Relaxed surfaces of CuInSeS (I212121)

Miller indices refer to the conventional cell with roughly a = 5.7 Å, b = 5.7 Å, c = 11.5 Å. A slab's termination, or an adsorbate's site, needn't be the most stable one. Unless it was free, the lattice is the bulk crystal's, which may come from another functional.

A (012) slab with H added as an adsorbate (8 Cu, 1 H, 8 In, 8 S and 8 Se atoms, net moment 1 μB), relaxed in RPBE with the first 16 atoms held:
33
Lattice="5.7897 0 0 0 16.4543 0 0 0 20.8025" pbc="T T F"
Se 1.553 8.435 5.768
Se 1.269 16.273 5.846
S 1.494 4.213 5.987
S 1.358 12.452 5.98
Cu 0.472 10.441 6.471
In 0.287 2.124 6.566
In 0.295 6.389 6.57
Cu 0.207 14.222 6.723
Se 4.313 10.124 7.947
Cu 2.752 4.29 7.95
Cu 2.664 8.179 7.953
In 2.736 12.266 8.025
In 2.754 16.245 8.043
S 4.11 6.203 8.144
Se 4.118 2.144 8.289
S 4.359 14.323 8.287
Se 1.354 3.969 10.018
S 1.448 8.126 10.031
In 0.017 10.23 10.102
S 1.26 16.371 10.168
Cu 5.727 1.909 10.291
In 5.597 6.099 10.298
Se 1.4 12.454 10.368
Cu 5.519 14.478 10.367
Cu 3.073 8.048 11.584
In 3.294 16.304 11.717
Cu 3.336 12.352 11.809
S 4.009 10.156 12.031
S 4.489 1.943 12.239
In 2.765 3.94 12.439
Se 4.299 6.277 12.559
Se 4.492 14.227 12.594
H 4.893 10.025 13.056

A (012) slab with H added as an adsorbate (8 Cu, 1 H, 8 In, 8 S and 8 Se atoms, net moment 0.4 μB), relaxed in RPBE with the first 16 atoms held:
33
Lattice="5.7897 0 0 0 16.4543 0 0 0 20.8025" pbc="T T F"
Se 1.553 8.435 5.768
Se 1.269 16.273 5.846
S 1.494 4.213 5.987
S 1.358 12.452 5.98
Cu 0.472 10.441 6.471
In 0.287 2.124 6.566
In 0.295 6.389 6.57
Cu 0.207 14.222 6.723
Se 4.313 10.124 7.947
Cu 2.752 4.29 7.95
Cu 2.664 8.179 7.953
In 2.736 12.266 8.025
In 2.754 16.245 8.043
S 4.11 6.203 8.144
Se 4.118 2.144 8.289
S 4.359 14.323 8.287
Se 1.354 3.986 10.031
S 1.426 8.167 10.023
S 1.221 16.409 10.147
Cu 5.707 1.947 10.31
In 5.608 6.152 10.306
In 5.648 10.225 10.274
Se 1.379 12.443 10.343
Cu 5.614 14.476 10.365
Cu 3.072 8.234 11.59
In 3.221 16.336 11.734
Cu 3.318 12.163 11.786
S 4.391 2.007 12.211
S 4.136 10.133 12.23
In 2.748 3.996 12.358
Se 4.193 6.254 12.487
Se 4.387 14.198 12.473
H 1.713 3.832 13.747

A (012) slab (8 Cu, 8 In, 8 S and 8 Se atoms), relaxed in RPBE with the first 16 atoms held:
32
Lattice="5.7897 0 0 0 16.4543 0 0 0 20.8025" pbc="T T F"
Se 1.553 8.435 5.768
Se 1.269 16.273 5.846
S 1.494 4.213 5.987
S 1.358 12.452 5.98
Cu 0.472 10.441 6.471
In 0.287 2.124 6.566
In 0.295 6.389 6.57
Cu 0.207 14.222 6.723
Se 4.313 10.124 7.947
Cu 2.752 4.29 7.95
Cu 2.664 8.179 7.953
In 2.736 12.266 8.025
In 2.754 16.245 8.043
S 4.11 6.203 8.144
Se 4.118 2.144 8.289
S 4.359 14.323 8.287
Se 1.218 3.979 10.002
S 1.469 8.241 10.019
S 1.219 16.377 10.153
Cu 5.645 1.827 10.334
In 5.639 6.336 10.264
In 5.636 10.311 10.274
Se 1.432 12.448 10.364
Cu 5.506 14.342 10.368
Cu 3.104 8.335 11.581
In 3.168 3.987 11.719
In 3.18 16.188 11.732
Cu 3.395 12.153 11.839
S 4.393 1.915 12.301
S 4.254 10.12 12.311
Se 4.162 6.267 12.472
Se 4.448 14.164 12.57
